Relaxed surfaces of LaHf4N6 (Cmcm)

Miller indices refer to the conventional cell with roughly a = 3.2 Å, b = 10.7 Å, c = 16.5 Å. A slab's termination, or an adsorbate's site, needn't be the most stable one. Unless it was free, the lattice is the bulk crystal's, which may come from another functional.

A (130) slab (32 Hf, 8 La and 48 N atoms), relaxed in r2SCAN:
88
Lattice="7.1931 0 0 0 16.536 0 0 0 25.4114" pbc="T T F"
La 1.196 4.134 7.805
N 3.576 4.134 7.879
N 6.323 2.518 8.27
N 6.323 5.75 8.27
Hf 4.218 2.275 8.515
Hf 4.218 5.993 8.515
N 2.133 1.365 8.8
N 2.133 6.903 8.8
Hf 7.109 0.818 9.061
Hf 7.109 7.45 9.061
N 5.024 0.011 9.231
N 5.024 8.257 9.231
Hf 2.864 8.869 9.521
Hf 2.864 15.935 9.521
N 0.694 9.496 9.617
N 0.694 15.308 9.617
Hf 5.785 10.394 9.918
Hf 5.785 14.41 9.918
N 3.669 10.725 10.027
N 3.669 14.079 10.027
La 1.825 12.402 10.094
N 6.479 12.402 10.081
N 1.453 4.134 10.194
La 6.22 4.134 10.254
N 4.184 2.584 10.582
N 4.184 5.684 10.582
Hf 2.022 2.284 10.812
Hf 2.022 5.984 10.812
N 7.152 1.408 11.098
N 7.152 6.86 11.098
Hf 4.986 0.831 11.318
Hf 4.986 7.437 11.318
N 2.86 0.025 11.514
N 2.86 8.243 11.514
Hf 0.743 9.07 11.781
Hf 0.743 15.734 11.781
N 5.793 9.688 11.896
N 5.793 15.116 11.896
Hf 3.681 10.529 12.22
Hf 3.681 14.275 12.22
N 1.548 10.853 12.387
N 1.548 13.951 12.387
La 6.747 12.402 12.634
N 6.49 4.134 12.724
N 4.289 12.402 12.688
La 4.033 4.134 12.777
N 2.039 2.585 13.024
N 2.039 5.683 13.024
Hf 7.099 2.261 13.191
Hf 7.099 6.007 13.191
N 4.987 1.42 13.515
N 4.987 6.848 13.515
Hf 2.843 0.802 13.63
Hf 2.843 7.466 13.63
N 0.727 8.293 13.897
N 0.727 16.511 13.897
Hf 5.794 9.099 14.094
Hf 5.794 15.705 14.094
N 3.628 9.676 14.313
N 3.628 15.128 14.313
Hf 1.564 10.552 14.599
Hf 1.564 14.252 14.599
N 6.596 10.852 14.83
N 6.596 13.952 14.83
N 2.134 12.402 15.217
La 4.56 12.402 15.157
La 1.761 4.134 15.317
N 4.301 4.134 15.331
N 7.111 2.457 15.384
N 7.111 5.811 15.384
Hf 4.994 2.126 15.493
Hf 4.994 6.142 15.493
N 2.893 1.228 15.794
N 2.893 7.04 15.794
Hf 0.723 0.601 15.891
Hf 0.723 7.667 15.891
N 5.756 8.279 16.18
N 5.756 16.525 16.18
Hf 3.671 9.086 16.35
Hf 3.671 15.718 16.35
N 1.454 9.633 16.612
N 1.454 15.171 16.612
Hf 6.562 10.543 16.896
Hf 6.562 14.261 16.896
N 4.457 10.786 17.141
N 4.457 14.018 17.141
N 0.011 12.402 17.533
La 2.391 12.402 17.606

A (130) slab with CO added as an adsorbate (1 C, 32 Hf, 8 La, 48 N and 1 O atoms), relaxed in r2SCAN with the first 58 atoms held:
90
Lattice="7.1931 0 0 0 16.536 0 0 0 25.4114" pbc="T T F"
La 1.196 4.134 6.555
N 3.576 4.134 6.629
N 6.323 2.518 7.02
N 6.323 5.75 7.02
Hf 4.218 2.275 7.265
Hf 4.218 5.993 7.265
N 2.133 1.365 7.55
N 2.133 6.903 7.55
Hf 7.109 0.818 7.811
Hf 7.109 7.45 7.811
N 5.024 0.011 7.981
N 5.024 8.257 7.981
Hf 2.864 8.869 8.271
Hf 2.864 15.935 8.271
N 0.694 9.496 8.367
N 0.694 15.308 8.367
Hf 5.785 10.394 8.668
Hf 5.785 14.41 8.668
N 3.669 10.725 8.777
La 1.825 12.402 8.844
N 6.479 12.402 8.831
N 3.669 14.079 8.777
N 1.453 4.134 8.944
La 6.22 4.134 9.004
N 4.184 2.584 9.332
N 4.184 5.684 9.332
Hf 2.022 2.284 9.562
Hf 2.022 5.984 9.562
N 7.152 1.408 9.848
N 7.152 6.86 9.848
Hf 4.986 0.831 10.068
Hf 4.986 7.437 10.068
N 2.86 0.025 10.264
N 2.86 8.243 10.264
Hf 0.743 9.07 10.531
Hf 0.743 15.734 10.531
N 5.793 9.688 10.646
N 5.793 15.116 10.646
Hf 3.681 10.529 10.97
Hf 3.681 14.275 10.97
N 1.548 10.853 11.137
N 1.548 13.951 11.137
N 4.289 12.402 11.438
La 6.747 12.402 11.384
La 4.033 4.134 11.527
N 6.49 4.134 11.474
N 2.039 2.585 11.774
N 2.039 5.683 11.774
Hf 7.099 2.261 11.941
Hf 7.099 6.007 11.941
N 4.987 1.42 12.265
N 4.987 6.848 12.265
Hf 2.843 0.802 12.38
Hf 2.843 7.466 12.38
N 0.727 8.293 12.647
N 0.727 16.511 12.647
Hf 5.794 9.099 12.844
Hf 5.794 15.705 12.844
N 3.627 9.704 13.064
N 3.625 15.105 13.065
Hf 1.561 10.565 13.337
Hf 1.562 14.239 13.338
N 6.593 10.854 13.585
N 6.593 13.952 13.583
La 4.558 12.4 13.897
N 4.295 4.134 14.02
N 2.134 12.402 13.971
N 7.14 2.433 14.134
La 1.653 4.13 14.07
N 7.129 5.835 14.133
Hf 5.03 1.944 14.377
Hf 5.045 6.32 14.417
N 2.894 7.103 14.542
Hf 0.763 0.585 14.639
N 2.896 1.174 14.556
Hf 0.769 7.682 14.636
N 5.749 8.285 14.928
N 5.758 16.511 14.936
Hf 3.63 9.139 15.105
Hf 3.633 15.664 15.109
C 4.649 3.943 15.305
N 1.457 9.65 15.366
N 1.461 15.153 15.366
Hf 6.564 14.249 15.65
Hf 6.565 10.559 15.651
N 4.466 10.803 15.906
N 4.467 14 15.905
O 4.782 4.989 16.083
N 0.022 12.402 16.29
La 2.4 12.401 16.369

A (130) slab with CO added as an adsorbate (1 C, 32 Hf, 8 La, 48 N and 1 O atoms), relaxed in r2SCAN with the first 58 atoms held:
90
Lattice="7.1931 0 0 0 16.536 0 0 0 25.4114" pbc="T T F"
La 1.196 4.134 6.555
N 3.576 4.134 6.629
N 6.323 2.518 7.02
N 6.323 5.75 7.02
Hf 4.218 2.275 7.265
Hf 4.218 5.993 7.265
N 2.133 1.365 7.55
N 2.133 6.903 7.55
Hf 7.109 0.818 7.811
Hf 7.109 7.45 7.811
N 5.024 0.011 7.981
N 5.024 8.257 7.981
Hf 2.864 8.869 8.271
Hf 2.864 15.935 8.271
N 0.694 9.496 8.367
N 0.694 15.308 8.367
Hf 5.785 10.394 8.668
Hf 5.785 14.41 8.668
N 3.669 10.725 8.777
La 1.825 12.402 8.844
N 6.479 12.402 8.831
N 3.669 14.079 8.777
N 1.453 4.134 8.944
La 6.22 4.134 9.004
N 4.184 2.584 9.332
N 4.184 5.684 9.332
Hf 2.022 2.284 9.562
Hf 2.022 5.984 9.562
N 7.152 1.408 9.848
N 7.152 6.86 9.848
Hf 4.986 0.831 10.068
Hf 4.986 7.437 10.068
N 2.86 0.025 10.264
N 2.86 8.243 10.264
Hf 0.743 9.07 10.531
Hf 0.743 15.734 10.531
N 5.793 9.688 10.646
N 5.793 15.116 10.646
Hf 3.681 10.529 10.97
Hf 3.681 14.275 10.97
N 1.548 10.853 11.137
N 1.548 13.951 11.137
N 4.289 12.402 11.438
La 6.747 12.402 11.384
La 4.033 4.134 11.527
N 6.49 4.134 11.474
N 2.039 2.585 11.774
N 2.039 5.683 11.774
Hf 7.099 2.261 11.941
Hf 7.099 6.007 11.941
N 4.987 1.42 12.265
N 4.987 6.848 12.265
Hf 2.843 0.802 12.38
Hf 2.843 7.466 12.38
N 0.727 8.293 12.647
N 0.727 16.511 12.647
Hf 5.794 9.099 12.844
Hf 5.794 15.705 12.844
N 3.612 9.668 13.072
N 3.627 15.13 13.069
Hf 1.529 10.575 13.39
Hf 1.583 14.232 13.371
N 6.582 10.831 13.6
N 6.593 13.967 13.607
La 4.577 12.378 13.929
N 2.137 12.407 14.033
N 7.112 2.466 14.132
La 1.76 4.137 14.06
N 4.306 4.134 14.075
N 7.103 5.796 14.131
Hf 4.996 2.136 14.241
Hf 4.992 6.135 14.243
N 2.915 1.237 14.546
N 2.903 7.021 14.544
Hf 0.745 0.621 14.63
Hf 0.746 7.638 14.627
N 5.768 8.3 14.969
N 5.791 16.501 14.951
Hf 3.6 9.073 15.102
Hf 3.651 15.731 15.103
N 1.465 9.564 15.314
N 1.475 15.217 15.352
Hf 6.538 14.402 15.62
Hf 6.455 10.307 15.71
N 4.42 10.771 15.9
N 4.478 14.052 15.928
N 7.134 12.499 16.369
La 2.594 12.45 16.523
C 0.144 11.585 17.318
O 1.045 11.785 18.23
